Relaxed surfaces of MnSc3Al4Co4Ru4 (P-43m)

Miller indices refer to the conventional cell with roughly a = 6.0 Å. A slab's termination, or an adsorbate's site, needn't be the most stable one. Unless it was free, the lattice is the bulk crystal's, which may come from another functional.

A (110) slab (24 Al, 24 Co, 6 Mn, 24 Ru and 18 Sc atoms), relaxed in r2SCAN with the first 32 atoms held:
96
Lattice="8.5322 0 0 0 12.0663 0 0 0 25.6415" pbc="T T F"
Ru 0 1.454 11.716
Co 0 4.56 11.742
Ru 0 7.488 11.716
Co 0 10.593 11.742
Al 2.133 0 11.792
Al 6.399 0 11.792
Sc 2.133 3.017 11.792
Sc 6.399 3.017 11.792
Co 4.266 4.56 11.842
Al 2.133 6.033 11.792
Al 6.399 6.033 11.792
Sc 2.133 9.05 11.792
Sc 6.399 9.05 11.792
Co 4.266 10.593 11.842
Ru 4.266 1.454 11.869
Ru 4.266 7.488 11.869
Sc 0 0 13.925
Mn 4.266 0 13.925
Co 2.183 1.473 13.925
Co 6.349 1.473 13.925
Al 0 3.017 13.925
Al 4.266 3.017 13.925
Ru 2.209 4.579 13.925
Ru 6.323 4.579 13.925
Sc 0 6.033 13.925
Mn 4.266 6.033 13.925
Co 2.183 7.506 13.925
Co 6.349 7.506 13.925
Al 0 9.05 13.925
Al 4.266 9.05 13.925
Ru 2.209 10.612 13.925
Ru 6.323 10.612 13.925
Sc 2.138 2.98 7.412
Sc 6.394 2.98 7.412
Sc 2.138 9.013 7.412
Sc 6.394 9.013 7.412
Ru 4.266 1.351 7.52
Ru 4.266 7.384 7.52
Al 2.113 0.025 7.634
Al 6.42 0.025 7.634
Ru 0 1.345 7.607
Co 4.266 4.658 7.621
Al 2.113 6.058 7.634
Al 6.42 6.058 7.634
Ru 0 7.378 7.607
Co 4.266 10.691 7.621
Co 0 4.675 7.666
Co 0 10.708 7.666
Co 2.09 1.515 9.642
Co 6.442 1.515 9.642
Al 0 2.988 9.61
Al 4.266 2.991 9.63
Ru 2.06 4.529 9.621
Ru 6.472 4.529 9.621
Co 2.09 7.548 9.642
Co 6.442 7.548 9.642
Al 0 9.022 9.61
Al 4.266 9.024 9.63
Ru 2.06 10.562 9.621
Ru 6.472 10.562 9.621
Mn 0 0.008 9.706
Sc 4.266 0.015 9.719
Mn 0 6.041 9.706
Sc 4.266 6.048 9.719
Sc 2.135 3.041 16.003
Sc 6.397 3.041 16.003
Co 4.266 4.573 16.039
Sc 2.135 9.074 16.003
Sc 6.397 9.074 16.003
Co 4.266 10.606 16.039
Ru 4.266 1.423 16.066
Co 0 4.57 16.083
Al 2.162 5.986 16.062
Al 6.37 5.986 16.062
Ru 4.266 7.456 16.066
Co 0 10.603 16.083
Al 2.162 12.019 16.062
Al 6.37 12.019 16.062
Ru 0 1.438 16.241
Ru 0 7.471 16.241
Co 2.071 1.567 18.079
Co 6.462 1.567 18.079
Al 4.266 3.036 18.099
Co 2.071 7.6 18.079
Co 6.462 7.6 18.079
Al 4.266 9.069 18.099
Al 0 3.115 18.188
Ru 2.118 4.466 18.157
Ru 6.414 4.466 18.157
Mn 0 5.892 18.205
Al 0 9.148 18.188
Ru 2.118 10.499 18.157
Ru 6.414 10.499 18.157
Mn 0 11.925 18.205
Sc 4.266 5.96 18.345
Sc 4.266 11.993 18.345

A (100) slab (16 Al, 16 Co, 4 Mn, 16 Ru and 12 Sc atoms), relaxed in r2SCAN with the first 32 atoms held:
64
Lattice="8.5322 0 0 0 8.5322 0 0 0 25.4227" pbc="T T F"
Mn 0 0 10.467
Sc 4.266 0 10.467
Al 2.133 2.133 10.467
Al 6.399 2.133 10.467
Sc 0 4.266 10.467
Mn 4.266 4.266 10.467
Al 2.133 6.399 10.467
Al 6.399 6.399 10.467
Ru 2.057 0 11.921
Ru 6.475 0 11.921
Co 0 2.083 11.94
Co 4.266 2.183 11.94
Ru 2.209 4.266 11.921
Ru 6.323 4.266 11.921
Co 4.266 6.349 11.94
Co 0 6.449 11.94
Al 0 0 13.483
Al 4.266 0 13.483
Sc 2.133 2.133 13.483
Sc 6.399 2.133 13.483
Al 0 4.266 13.483
Al 4.266 4.266 13.483
Sc 2.133 6.399 13.483
Sc 6.399 6.399 13.483
Co 2.083 0 15.027
Co 6.449 0 15.027
Ru 0 2.057 15.045
Ru 4.266 2.209 15.045
Co 2.183 4.266 15.027
Co 6.349 4.266 15.027
Ru 4.266 6.323 15.045
Ru 0 6.475 15.045
Sc 2.133 2.133 7.396
Sc 6.399 2.133 7.396
Sc 2.133 6.399 7.396
Sc 6.399 6.399 7.396
Al 0 0 7.671
Al 4.266 0 7.656
Al 0 4.266 7.656
Al 4.266 4.266 7.671
Co 2.107 0 8.918
Co 6.425 0 8.918
Ru 0 2.092 8.914
Ru 4.266 2.174 8.914
Co 2.159 4.266 8.918
Co 6.374 4.266 8.918
Ru 0 6.44 8.914
Ru 4.266 6.358 8.914
Mn 0 0 16.31
Mn 4.266 4.266 16.31
Al 2.133 2.133 16.502
Al 6.399 2.133 16.502
Al 2.133 6.399 16.502
Al 6.399 6.399 16.502
Sc 4.266 0 16.655
Sc 0 4.266 16.655
Ru 1.836 0 17.918
Ru 6.696 0 17.918
Co 0 1.79 17.866
Co 4.266 2.476 17.866
Ru 2.43 4.266 17.918
Ru 6.102 4.266 17.918
Co 4.266 6.056 17.866
Co 0 6.742 17.866

A (111) slab (16 Al, 16 Co, 4 Mn, 16 Ru and 12 Sc atoms, net moment 2.2 μB), relaxed in r2SCAN with the first 24 atoms held:
64
Lattice="8.5322 0 0 -4.2661 7.3891 0 0 0 27.9826" pbc="T T F"
Al 2.133 1.232 11.824
Al 6.399 1.232 11.824
Al 0 4.926 11.824
Al 4.266 4.926 11.824
Ru 4.266 2.463 12.602
Ru 0 2.375 12.726
Ru -2.209 6.202 12.726
Ru 2.209 6.202 12.726
Mn 0 0 13.566
Sc 4.266 0 13.566
Sc -2.133 3.695 13.566
Sc 2.133 3.695 13.566
Co 2.083 1.203 14.416
Co 6.449 1.203 14.416
Co 4.266 4.984 14.416
Co 0 4.926 14.498
Al 0 2.463 15.308
Al 4.266 2.463 15.308
Al -2.133 6.158 15.308
Al 2.133 6.158 15.308
Ru 0 0 16.085
Ru -2.057 3.739 16.21
Ru 2.057 3.739 16.21
Ru 0 7.301 16.21
Co 0 2.424 7.66
Co -2.167 6.177 7.66
Co 2.167 6.177 7.66
Co 4.266 2.463 7.784
Al -2.116 3.705 8.347
Al 2.116 3.705 8.347
Al 0 7.369 8.347
Al 0 0 8.434
Ru 0 4.926 9.031
Ru 2.204 1.273 9.089
Ru 6.328 1.273 9.089
Ru 4.266 4.844 9.089
Sc 0 2.473 10.147
Sc -2.124 6.153 10.147
Sc 2.124 6.153 10.147
Mn 4.266 2.463 10.161
Co 4.266 0.072 10.93
Co 2.195 3.659 10.93
Co 6.337 3.659 10.93
Co 0 0 11.034
Sc 2.136 1.233 17.03
Sc 6.396 1.233 17.03
Sc 4.266 4.923 17.03
Mn 0 4.926 17.065
Co 0 2.497 17.977
Co 4.266 2.463 18.006
Co -2.103 6.14 17.977
Co 2.103 6.14 17.977
Al 0 0 18.744
Al -2.109 3.709 18.768
Al 2.109 3.709 18.768
Al 0 7.361 18.768
Ru 2.178 1.258 19.629
Ru 6.354 1.258 19.629
Ru 0 4.926 19.591
Ru 4.266 4.874 19.629
Mn 4.266 2.463 20.486
Sc 0 2.42 20.564
Sc -2.171 6.179 20.564
Sc 2.171 6.179 20.564
